Relaxed structures from a DFT study of these cases, among others:
- the reaction HfCl2* + F* + SiCl4(g) → HfCl3* + SiFCl3(g) at a top Hf atom (originally bonded to 6 F) on HfF4(100)
- the etch reaction HfF4(s) + 3 HCl(g) → HfFCl3(g) + 3 HF(g) of bulk HfF4 (C2/c)
- the reaction Hf* + 4 F* + 3 SiCl4(g) → Hf vacancy + HfFCl3(g) + 3 SiFCl3(g) at a top Hf atom (originally bonded to 6 F) on HfF4(100)
- a top Hf atom (originally bonded to 6 F) carrying 2 Cl (the surface has 2 F fewer) on HfF4(100)
- a top Hf atom (originally bonded to 6 F) carrying 3 Cl (the surface has 3 F fewer) on HfF4(100)
- the reaction Hf* + 4 F* + 3 HCl(g) → Hf vacancy + HfFCl3(g) + 3 HF(g) at a top Hf atom (originally bonded to 6 F) on HfF4(100)
- the reaction HfCl2* + F* + HCl(g) → HfCl3* + HF(g) at a top Hf atom (originally bonded to 6 F) on HfF4(100)
- the reaction HfCl3* + F* → Hf vacancy + HfFCl3(g) at a top Hf atom (originally bonded to 6 F) on HfF4(100)

They can include metastable forms and reference structures, such as a clean host or a free molecule. Learned potentials proposed many of the starting structures, and made any amorphous part.

A slab (Cl3F125Hf32), relaxed in r2SCAN+rVV10 with the first 54 atoms held:
160
Lattice="12.5099 0 0 -3.1301 12.1119 0 0 0 32.5" pbc="T T F"
F 6.862 3.337 6
F -0.847 4.198 6.009
F -0.958 9.393 6
F 3.844 10.254 6.009
F 12.185 1.041 6.611
F 3.534 3.062 6.595
F 4.365 7.097 6.611
F 8.224 9.118 6.595
F 9.27 5.714 6.898
F 1.45 11.769 6.898
F 7.005 0.626 7.086
F -0.815 6.682 7.086
F 9.272 3.13 7.294
F 1.452 9.186 7.294
Hf 7.364 2.529 7.61
Hf 10.753 4.718 7.566
Hf -0.456 8.585 7.61
Hf 2.933 10.774 7.566
F 1.586 2.205 8.095
F 6.276 8.261 8.095
F 4.196 5.037 8.199
F 8.885 11.093 8.199
F 5.468 2.561 8.308
F 10.158 8.617 8.308
F 11.482 2.902 8.389
F 3.661 8.958 8.389
Hf -0.117 1.059 8.47
Hf 3.429 3.119 8.461
Hf 4.573 7.115 8.47
Hf 8.118 9.175 8.461
F 7.421 4.031 8.985
F -0.319 5.206 9.028
F -0.399 10.087 8.985
F 4.371 11.262 9.028
F 1.973 4.347 9.243
F 6.662 10.404 9.243
F 10.512 0.708 9.254
F 3.602 1.217 9.28
F 8.157 1.512 9.276
F 6.129 6.044 9.302
F 2.691 6.764 9.254
F 8.292 7.274 9.28
F 0.337 7.568 9.277
F -1.691 12.1 9.302
F 9.638 5.04 9.384
F 1.818 11.096 9.384
F 0.243 1.979 10.409
F 4.248 3.604 10.396
Hf 7.881 5.522 10.368
Hf 1.084 5.927 10.354
F 4.932 8.034 10.41
F 8.938 9.661 10.396
Hf 0.06 11.578 10.368
Hf 5.774 11.983 10.354
F 7.151 0.308 11.394
F 0.603 4.196 11.449
F 6.288 4.603 11.411
F 2.764 5.389 11.427
F -0.643 6.36 11.439
F -1.54 10.657 11.414
F 7.46 11.455 11.426
F 4.657 0.409 11.482
F 2.285 0.927 11.517
F 9.449 1.521 11.503
F 8.663 3.92 11.474
F 9.375 6.431 11.504
F 6.984 6.992 11.494
F 1.632 7.56 11.533
F 0.822 9.955 11.454
F 5.298 10.264 11.473
F 0.002 0.38 12.345
Hf 0.918 2.279 12.341
Hf 4.386 4.432 12.315
F 4.68 6.447 12.311
Hf 5.605 8.326 12.327
Hf 9.07 10.474 12.309
F 2.79 3.085 12.375
F 7.473 9.139 12.365
F 5.168 2.576 12.719
F 11.436 2.553 12.739
F 3.616 8.632 12.742
F 9.867 8.611 12.737
F 2.492 10.812 13.014
Hf 5.945 0.715 13.086
F 7.556 2.059 13.067
Hf 9.435 2.87 13.12
F 10.377 4.737 13.072
Hf 10.674 6.752 13.141
F -0.255 8.103 13.131
Hf 1.611 8.921 13.125
F 0.937 3.642 13.947
F 5.718 4.773 13.909
F 8.739 6.539 13.942
F -2.153 10.786 13.919
F 4.447 11.804 13.906
F 4.009 0.501 13.985
F 9.705 0.972 13.989
F 1.602 1.207 14.02
F 8.106 4.157 14.048
F 3.211 4.909 14.01
F -0.198 5.798 14.035
F 6.307 7.248 13.952
F 5.619 9.639 13.991
F 0.23 10.23 14.001
F 7.844 10.941 14.002
F 1.949 7.049 14.094
F 6.077 1.467 14.984
F 10.212 3.186 15.046
F 2.32 9.344 15.01
Hf 7.177 5.707 15.076
F -1.753 7.497 15.105
Hf 6.079 11.352 15.053
Hf -0.704 11.712 15.07
Hf 1.501 5.255 15.166
F 8.254 0.778 16.118
F 2.337 3.613 16.1
F 5.436 6.159 16.13
F 7.61 7.43 16.091
F -2.495 12.06 16.091
F 6.705 3.975 16.182
F -0.129 4.415 16.188
F 8.918 5.261 16.198
F -1.19 9.913 16.211
F 4.492 10.478 16.167
F 1.001 11.27 16.202
F 10.559 0.163 16.349
F 0.6 6.838 16.252
F 6.982 9.906 16.275
F 2.745 1.129 16.393
F 2.899 5.917 16.63
Hf 6.832 2.052 16.934
F 4.809 2.421 16.945
Hf 10.456 4.113 16.974
Hf -0.883 8.026 17.027
F 3.322 8.263 17.005
Hf 2.596 10.207 16.962
F 11.538 2.319 17.199
F 8.763 2.909 17.185
F 6.133 0.117 17.265
F -1.551 6.081 17.349
F 0.9 9.054 17.297
F 9.571 8.224 17.454
F 5.584 8.461 17.682
Hf 11.981 0.437 17.773
Hf 7.628 8.683 17.807
Hf 2.904 2.551 17.9
Hf 4.408 6.749 17.862
F 8.792 10.536 17.928
F 1.223 1.12 18.389
F 1.516 3.659 18.594
Cl 6.993 6.359 18.716
F 6.806 2.19 18.796
F 10.435 4.035 18.843
Cl 4.392 4.439 18.818
F 2.805 10.174 18.82
F -0.836 8.118 18.9
F 10.93 0.549 19.32
F 3.655 1.498 19.27
F 7.375 9.22 19.587
Cl 3.597 7.413 19.92

A slab (Cl3F125Hf32), relaxed in r2SCAN+rVV10 with the first 54 atoms held:
160
Lattice="12.5099 0 0 -3.1301 12.1119 0 0 0 32.5" pbc="T T F"
F 6.862 3.337 6
F -0.847 4.198 6.009
F -0.958 9.393 6
F 3.844 10.254 6.009
F 12.185 1.041 6.611
F 3.534 3.062 6.595
F 4.365 7.097 6.611
F 8.224 9.118 6.595
F 9.27 5.714 6.898
F 1.45 11.769 6.898
F 7.005 0.626 7.086
F -0.815 6.682 7.086
F 9.272 3.13 7.294
F 1.452 9.186 7.294
Hf 7.364 2.529 7.61
Hf 10.753 4.718 7.566
Hf -0.456 8.585 7.61
Hf 2.933 10.774 7.566
F 1.586 2.205 8.095
F 6.276 8.261 8.095
F 4.196 5.037 8.199
F 8.885 11.093 8.199
F 5.468 2.561 8.308
F 10.158 8.617 8.308
F 11.482 2.902 8.389
F 3.661 8.958 8.389
Hf -0.117 1.059 8.47
Hf 3.429 3.119 8.461
Hf 4.573 7.115 8.47
Hf 8.118 9.175 8.461
F 7.421 4.031 8.985
F -0.319 5.206 9.028
F -0.399 10.087 8.985
F 4.371 11.262 9.028
F 1.973 4.347 9.243
F 6.662 10.404 9.243
F 10.512 0.708 9.254
F 3.602 1.217 9.28
F 8.157 1.512 9.276
F 6.129 6.044 9.302
F 2.691 6.764 9.254
F 8.292 7.274 9.28
F 0.337 7.568 9.277
F -1.691 12.1 9.302
F 9.638 5.04 9.384
F 1.818 11.096 9.384
F 0.243 1.979 10.409
F 4.248 3.604 10.396
Hf 7.881 5.522 10.368
Hf 1.084 5.927 10.354
F 4.932 8.034 10.41
F 8.938 9.661 10.396
Hf 0.06 11.578 10.368
Hf 5.774 11.983 10.354
F 7.166 0.306 11.438
F 6.28 4.597 11.417
F 2.778 5.4 11.433
F -0.674 6.352 11.404
F 0.847 9.952 11.422
F -1.528 10.654 11.425
F 7.477 11.464 11.395
F 4.665 0.409 11.495
F 2.284 0.917 11.517
F 9.422 1.528 11.513
F 8.664 3.927 11.469
F 0.604 4.203 11.461
F 9.336 6.441 11.534
F 6.967 6.968 11.521
F 1.635 7.561 11.497
F 5.306 10.26 11.451
F 0.003 0.389 12.349
Hf 0.906 2.267 12.334
F 2.771 3.083 12.342
Hf 4.39 4.432 12.327
Hf 5.61 8.326 12.335
F 7.477 9.13 12.338
Hf 9.073 10.48 12.299
F 4.684 6.454 12.375
F 11.408 2.571 12.738
F 3.611 8.63 12.691
F 9.865 8.629 12.747
F 5.146 2.582 12.763
F 2.517 10.808 13.013
Hf 5.951 0.718 13.114
F 7.527 2.097 13.103
Hf 9.401 2.894 13.142
F 10.339 4.757 13.113
Hf 10.659 6.765 13.121
F -0.25 8.103 13.056
Hf 1.62 8.913 13.087
F 5.697 4.818 13.948
F -0.183 5.761 13.922
F 5.58 9.695 13.918
F 0.238 10.245 13.912
F 7.837 10.966 13.905
F 4.05 0.501 13.988
F 9.669 0.975 13.963
F 1.646 1.194 14.018
F 0.896 3.574 13.955
F 8.077 4.261 14.025
F 3.171 4.816 14.021
F 1.929 7.01 14.024
F 6.333 7.318 14.048
F -2.168 10.816 13.951
F 4.398 11.845 14.027
F 8.748 6.633 14.092
F 6.069 1.517 15.049
F -1.614 7.473 15.027
F 2.345 9.27 14.975
Hf 6.125 11.343 15.048
F 10.087 3.169 15.094
Hf 1.427 5.232 15.085
Hf -0.647 11.693 15.052
Hf 7.136 5.757 15.181
F 7.093 9.787 16.017
F -0.251 4.381 16.146
F -1.06 9.918 16.117
F 1.089 11.169 16.139
F 0.821 0.043 16.221
F 10.768 0.101 16.151
F 8.388 0.782 16.209
F 2.084 3.565 16.204
F 6.737 3.924 16.157
F 5.342 6.118 16.178
F 0.574 6.76 16.221
F 4.604 10.446 16.202
F 3.02 1.121 16.345
F 8.876 5.257 16.273
F 2.853 5.894 16.41
F 7.444 7.3 16.598
F 3.534 8.216 16.949
F 9.591 8.37 16.895
Hf 2.685 10.108 16.932
Hf 6.906 2.011 16.965
Hf 10.415 4.115 17.026
Hf -0.871 8.039 16.97
F 4.879 2.576 17.149
F 6.168 0.065 17.186
F 11.289 2.222 17.296
F 0.981 8.943 17.269
F 8.721 2.947 17.352
F 10.924 6.127 17.35
Hf 11.964 0.333 17.814
Hf 2.977 2.526 17.805
Hf 7.901 9.023 17.824
Hf 4.166 6.452 17.941
F 9.515 10.526 18.014
F 1.149 1.656 18.13
F 7.26 10.981 18.271
F 3.262 4.412 18.351
Cl 5.622 8.513 18.719
F 6.816 1.974 18.832
F -1.04 8.3 18.813
F 2.799 10.128 18.797
F 10.546 4.119 18.895
Cl 5.939 5.276 18.989
F 3.507 1.68 19.391
F 8.536 8.297 19.426
F 11.734 0.697 19.635
Cl 2.634 6.99 19.605

A slab (Cl3F125Hf32), relaxed in r2SCAN+rVV10 with the first 54 atoms held:
160
Lattice="12.5099 0 0 -3.1301 12.1119 0 0 0 32.5" pbc="T T F"
F 6.862 3.337 6
F -0.847 4.198 6.009
F -0.958 9.393 6
F 3.844 10.254 6.009
F 12.185 1.041 6.611
F 3.534 3.062 6.595
F 4.365 7.097 6.611
F 8.224 9.118 6.595
F 9.27 5.714 6.898
F 1.45 11.769 6.898
F 7.005 0.626 7.086
F -0.815 6.682 7.086
F 9.272 3.13 7.294
F 1.452 9.186 7.294
Hf 7.364 2.529 7.61
Hf 10.753 4.718 7.566
Hf -0.456 8.585 7.61
Hf 2.933 10.774 7.566
F 1.586 2.205 8.095
F 6.276 8.261 8.095
F 4.196 5.037 8.199
F 8.885 11.093 8.199
F 5.468 2.561 8.308
F 10.158 8.617 8.308
F 11.482 2.902 8.389
F 3.661 8.958 8.389
Hf -0.117 1.059 8.47
Hf 3.429 3.119 8.461
Hf 4.573 7.115 8.47
Hf 8.118 9.175 8.461
F 7.421 4.031 8.985
F -0.319 5.206 9.028
F -0.399 10.087 8.985
F 4.371 11.262 9.028
F 1.973 4.347 9.243
F 6.662 10.404 9.243
F 10.512 0.708 9.254
F 3.602 1.217 9.28
F 8.157 1.512 9.276
F 6.129 6.044 9.302
F 2.691 6.764 9.254
F 8.292 7.274 9.28
F 0.337 7.568 9.277
F -1.691 12.1 9.302
F 9.638 5.04 9.384
F 1.818 11.096 9.384
F 0.243 1.979 10.409
F 4.248 3.604 10.396
Hf 7.881 5.522 10.368
Hf 1.084 5.927 10.354
F 4.932 8.034 10.41
F 8.938 9.661 10.396
Hf 0.06 11.578 10.368
Hf 5.774 11.983 10.354
F 7.152 0.319 11.401
F 6.283 4.604 11.427
F 2.787 5.402 11.414
F -0.678 6.348 11.399
F -1.533 10.651 11.406
F 7.469 11.455 11.407
F 4.669 0.407 11.485
F 2.286 0.919 11.513
F 9.424 1.511 11.532
F 8.659 3.918 11.468
F 0.614 4.208 11.464
F 9.336 6.444 11.523
F 6.972 6.979 11.524
F 1.629 7.563 11.511
F 0.845 9.977 11.47
F 5.299 10.261 11.454
F -0.001 0.388 12.337
Hf 0.909 2.268 12.331
F 2.776 3.082 12.349
Hf 4.384 4.429 12.32
Hf 5.606 8.329 12.336
Hf 9.077 10.481 12.301
F 4.69 6.452 12.367
F 7.473 9.14 12.367
F 11.414 2.585 12.711
F 3.608 8.634 12.694
F 9.853 8.622 12.73
F 5.16 2.581 12.759
F -0.261 8.114 13.035
Hf 5.96 0.708 13.096
F 7.544 2.087 13.112
Hf 9.416 2.888 13.143
F 10.327 4.764 13.09
Hf 10.658 6.771 13.111
Hf 1.62 8.911 13.125
F 2.511 10.81 13.066
F 4.004 0.493 13.948
F -0.197 5.767 13.922
F 5.591 9.67 13.936
F -2.113 10.795 13.906
F 7.875 10.991 13.949
F 4.496 11.836 13.894
F 9.752 1.006 14.024
F 1.616 1.207 14.003
F 0.893 3.577 13.961
F 8.07 4.235 14.035
F 5.674 4.804 13.968
F 3.157 4.872 13.975
F 1.91 7.035 14.038
F 0.271 10.182 14.05
F 8.729 6.615 14.072
F 6.296 7.293 14.065
F 6.066 1.404 15.021
F -1.642 7.519 15.012
F 2.426 9.267 15.02
F 10.15 3.23 15.067
Hf 1.424 5.227 15.086
Hf 7.128 5.731 15.149
Hf 6.133 11.338 15.051
Hf -0.667 11.727 15.064
F 7.092 9.757 16.009
F 0.663 0.006 16.087
F 8.309 0.819 16.102
F 2.291 3.65 16.148
F 6.725 3.934 16.181
F -0.195 4.425 16.16
F 0.549 6.793 16.193
F -1.065 10.019 16.225
F 4.572 10.526 16.16
F 1.121 11.288 16.152
F 8.866 5.258 16.259
F 5.375 6.06 16.309
F 10.569 0.046 16.439
F 2.81 1.135 16.376
F 2.854 6.001 16.372
F 7.445 7.263 16.542
Hf 6.87 2.023 16.948
F 9.603 8.467 16.93
Hf 2.674 10.197 16.94
F 4.838 2.427 16.961
Hf 10.434 4.149 17
Hf -0.884 8.079 16.959
F 3.778 8.38 17.046
F 11.481 2.321 17.165
F 1.01 8.978 17.191
F 6.205 0.087 17.325
F 8.771 2.923 17.271
F 10.897 6.157 17.335
Hf 12.012 0.475 17.795
Hf 2.951 2.536 17.908
Hf 4.053 6.567 17.901
Hf 7.771 8.87 17.862
F 9.035 10.601 18.042
F 1.259 1.229 18.34
F 6.553 10.223 18.464
F 1.674 3.727 18.672
F 6.805 2.179 18.811
F -0.96 8.311 18.81
F 2.789 10.082 18.804
F 10.52 4.083 18.867
Cl 4.546 4.392 18.894
Cl 5.921 7.45 19.151
F 3.688 1.46 19.264
Cl 2.283 6.91 19.342
F 11.134 0.669 19.434
F 8.654 8.275 19.414

A slab (Cl3F125Hf32), relaxed in r2SCAN+rVV10 with the first 54 atoms held:
160
Lattice="12.5099 0 0 -3.1301 12.1119 0 0 0 32.5" pbc="T T F"
F 6.862 3.337 6
F -0.847 4.198 6.009
F -0.958 9.393 6
F 3.844 10.254 6.009
F 12.185 1.041 6.611
F 3.534 3.062 6.595
F 4.365 7.097 6.611
F 8.224 9.118 6.595
F 9.27 5.714 6.898
F 1.45 11.769 6.898
F 7.005 0.626 7.086
F -0.815 6.682 7.086
F 9.272 3.13 7.294
F 1.452 9.186 7.294
Hf 7.364 2.529 7.61
Hf 10.753 4.718 7.566
Hf -0.456 8.585 7.61
Hf 2.933 10.774 7.566
F 1.586 2.205 8.095
F 6.276 8.261 8.095
F 4.196 5.037 8.199
F 8.885 11.093 8.199
F 5.468 2.561 8.308
F 10.158 8.617 8.308
F 11.482 2.902 8.389
F 3.661 8.958 8.389
Hf -0.117 1.059 8.47
Hf 3.429 3.119 8.461
Hf 4.573 7.115 8.47
Hf 8.118 9.175 8.461
F 7.421 4.031 8.985
F -0.319 5.206 9.028
F -0.399 10.087 8.985
F 4.371 11.262 9.028
F 1.973 4.347 9.243
F 6.662 10.404 9.243
F 10.512 0.708 9.254
F 3.602 1.217 9.28
F 8.157 1.512 9.276
F 6.129 6.044 9.302
F 2.691 6.764 9.254
F 8.292 7.274 9.28
F 0.337 7.568 9.277
F -1.691 12.1 9.302
F 9.638 5.04 9.384
F 1.818 11.096 9.384
F 0.243 1.979 10.409
F 4.248 3.604 10.396
Hf 7.881 5.522 10.368
Hf 1.084 5.927 10.354
F 4.932 8.034 10.41
F 8.938 9.661 10.396
Hf 0.06 11.578 10.368
Hf 5.774 11.983 10.354
F 7.164 0.314 11.422
F 6.286 4.602 11.426
F 2.794 5.402 11.411
F -0.681 6.349 11.393
F 0.829 9.951 11.429
F -1.537 10.655 11.414
F 7.463 11.456 11.412
F 4.659 0.428 11.482
F 2.282 0.92 11.509
F 9.427 1.528 11.51
F 8.667 3.93 11.481
F 0.615 4.208 11.463
F 9.338 6.43 11.537
F 6.972 6.976 11.522
F 1.631 7.549 11.52
F 5.3 10.257 11.457
F -0.008 0.384 12.341
Hf 0.91 2.263 12.33
Hf 4.392 4.434 12.321
Hf 5.606 8.329 12.338
Hf 9.072 10.476 12.303
F 2.779 3.085 12.351
F 4.697 6.455 12.374
F 7.472 9.135 12.358
F 11.41 2.579 12.72
F 3.61 8.626 12.7
F 9.854 8.611 12.739
F 5.16 2.593 12.761
F -0.259 8.117 13.039
F 2.512 10.813 12.96
Hf 5.942 0.716 13.104
F 7.54 2.082 13.104
Hf 9.41 2.883 13.144
F 10.338 4.759 13.138
Hf 10.675 6.761 13.112
Hf 1.617 8.926 13.101
F -0.142 5.76 13.892
F 5.578 9.683 13.941
F -2.145 10.781 13.915
F 4.035 0.49 13.983
F 9.695 0.96 13.96
F 1.628 1.184 13.991
F 0.903 3.559 13.956
F 5.689 4.83 13.981
F 3.162 4.884 13.972
F 0.259 10.229 13.975
F 7.855 10.958 13.952
F 4.402 11.821 13.988
F 8.072 4.234 14.05
F 8.749 6.627 14.089
F 1.922 7.078 14.091
F 6.326 7.312 14.07
F 6.062 1.494 15.021
F -1.585 7.448 15.025
F 2.405 9.38 14.967
Hf 6.113 11.35 15.048
F 10.126 3.151 15.082
Hf 1.442 5.204 15.088
Hf -0.694 11.708 15.073
Hf 7.161 5.754 15.171
F 8.313 0.825 16.13
F 2.275 3.608 16.126
F -0.2 4.366 16.131
F 7.059 9.764 16.056
F -1.052 9.916 16.139
F -2.456 12.085 16.109
F 6.717 3.977 16.219
F 0.608 6.733 16.243
F 4.61 10.516 16.239
F 1.058 11.256 16.188
F 10.641 0.096 16.291
F 8.911 5.237 16.254
F 5.417 6.143 16.308
F 2.826 1.131 16.352
F 2.895 5.915 16.408
F 7.504 7.288 16.598
Hf 6.851 2.047 16.948
F 3.625 8.338 16.862
F 9.638 8.37 16.879
Hf 2.666 10.205 16.913
F 4.81 2.459 17.019
Hf 10.454 4.083 17.022
Hf -0.826 8.021 16.958
F 1.022 8.96 17.21
F 6.165 0.102 17.264
F 11.436 2.237 17.271
F 8.745 2.924 17.295
F -1.557 6.107 17.344
Hf 7.961 8.981 17.814
Hf 11.94 0.306 17.863
Hf 2.893 2.506 17.904
Hf 4.078 6.632 17.874
F 9.512 10.502 18.033
F 1.215 1.22 18.263
F 7.23 10.805 18.36
F 1.711 3.786 18.662
F 6.792 2.123 18.818
F -0.987 8.296 18.8
F 2.884 10.071 18.769
F 10.482 4.092 18.89
Cl 4.644 4.524 18.894
Cl 5.75 8.104 18.934
F 3.651 1.536 19.323
Cl 2.331 6.975 19.347
F 8.601 8.249 19.415
F 11.425 0.755 19.603

A slab (Cl3F125Hf32), relaxed in r2SCAN+rVV10 with the first 54 atoms held:
160
Lattice="12.5099 0 0 -3.1301 12.1119 0 0 0 32.5" pbc="T T F"
F 6.862 3.337 6
F -0.847 4.198 6.009
F -0.958 9.393 6
F 3.844 10.254 6.009
F 12.185 1.041 6.611
F 3.534 3.062 6.595
F 4.365 7.097 6.611
F 8.224 9.118 6.595
F 9.27 5.714 6.898
F 1.45 11.769 6.898
F 7.005 0.626 7.086
F -0.815 6.682 7.086
F 9.272 3.13 7.294
F 1.452 9.186 7.294
Hf 7.364 2.529 7.61
Hf 10.753 4.718 7.566
Hf -0.456 8.585 7.61
Hf 2.933 10.774 7.566
F 1.586 2.205 8.095
F 6.276 8.261 8.095
F 4.196 5.037 8.199
F 8.885 11.093 8.199
F 5.468 2.561 8.308
F 10.158 8.617 8.308
F 11.482 2.902 8.389
F 3.661 8.958 8.389
Hf -0.117 1.059 8.47
Hf 3.429 3.119 8.461
Hf 4.573 7.115 8.47
Hf 8.118 9.175 8.461
F 7.421 4.031 8.985
F -0.319 5.206 9.028
F -0.399 10.087 8.985
F 4.371 11.262 9.028
F 1.973 4.347 9.243
F 6.662 10.404 9.243
F 10.512 0.708 9.254
F 3.602 1.217 9.28
F 8.157 1.512 9.276
F 6.129 6.044 9.302
F 2.691 6.764 9.254
F 8.292 7.274 9.28
F 0.337 7.568 9.277
F -1.691 12.1 9.302
F 9.638 5.04 9.384
F 1.818 11.096 9.384
F 0.243 1.979 10.409
F 4.248 3.604 10.396
Hf 7.881 5.522 10.368
Hf 1.084 5.927 10.354
F 4.932 8.034 10.41
F 8.938 9.661 10.396
Hf 0.06 11.578 10.368
Hf 5.774 11.983 10.354
F 7.163 0.308 11.429
F 8.657 3.904 11.445
F 6.283 4.603 11.421
F 2.779 5.404 11.424
F -0.663 6.358 11.42
F 0.852 9.961 11.436
F -1.533 10.654 11.41
F 7.469 11.46 11.422
F 4.663 0.386 11.517
F 2.283 0.92 11.509
F 9.435 1.51 11.519
F 0.609 4.205 11.455
F 9.339 6.446 11.52
F 6.971 6.978 11.518
F 1.632 7.572 11.494
F 5.303 10.258 11.456
Hf 0.912 2.272 12.331
F 2.78 3.082 12.341
Hf 4.384 4.425 12.313
Hf 5.609 8.329 12.34
Hf 9.076 10.482 12.307
F 0.001 0.391 12.365
F 4.69 6.447 12.368
F 7.477 9.138 12.354
F 5.173 2.573 12.74
F 11.419 2.576 12.713
F 3.613 8.629 12.715
F 9.86 8.625 12.723
Hf 5.969 0.71 13.131
F 7.557 2.068 13.119
Hf 9.422 2.879 13.12
F 10.331 4.757 13.053
Hf 10.645 6.77 13.123
F -0.256 8.109 13.081
Hf 1.613 8.919 13.097
F 2.531 10.806 13.066
F 0.888 3.609 13.939
F 5.67 4.774 13.946
F 5.611 9.68 13.945
F 0.254 10.264 13.927
F -2.123 10.805 13.909
F 4.049 0.54 14.006
F 9.751 0.974 14.02
F 1.669 1.233 14.001
F 8.057 4.237 13.963
F 3.173 4.843 13.995
F -0.247 5.774 13.978
F 1.914 6.995 13.979
F 6.328 7.283 14.038
F 7.884 10.923 13.998
F 4.47 11.847 13.992
F 8.735 6.601 14.06
F 10.111 3.231 15.031
F -1.696 7.56 15.029
F 2.315 9.225 15.007
F 6.089 1.478 15.063
Hf 1.432 5.26 15.071
Hf 7.125 5.682 15.115
Hf 6.159 11.332 15.096
Hf -0.659 11.725 15.054
F 0.698 0.069 16.04
F 2.21 3.615 16.128
F 6.723 3.894 16.145
F -1.029 9.995 16.149
F 1.131 11.224 16.11
F 8.378 0.793 16.192
F -0.167 4.442 16.193
F 8.864 5.202 16.21
F 5.35 6.112 16.174
F 0.553 6.839 16.167
F 6.953 9.706 16.159
F 4.551 10.483 16.175
F 2.826 5.978 16.398
F 7.536 12.06 16.44
F 2.907 1.078 16.463
F 7.5 7.207 16.512
Hf 2.664 10.137 16.94
Hf 6.926 2.005 16.988
F 11.348 2.259 17.035
Hf 10.452 4.111 16.983
Hf -0.883 8.085 16.955
F 3.592 8.257 16.975
F 9.609 8.662 16.955
F 4.886 2.518 17.147
F 6.185 0.078 17.267
F 8.757 2.948 17.337
F 10.855 6.177 17.263
F 0.971 8.975 17.29
Hf 2.976 2.589 17.808
Hf 7.788 8.714 17.846
Hf 12.145 0.482 17.864
Hf 4.153 6.484 17.929
F 1.036 2.135 18.109
F 3.372 4.487 18.288
F 8.274 10.591 18.333
F -1.925 11.746 18.552
F 10.668 4.099 18.84
F -1.034 8.235 18.811
F 2.794 10.124 18.806
F 6.845 2.05 18.856
Cl 5.578 8.671 18.858
Cl 6.011 5.441 18.981
F 8.534 7.729 19.251
F 11.186 0.939 19.414
F 3.425 1.835 19.458
Cl 2.63 6.996 19.604
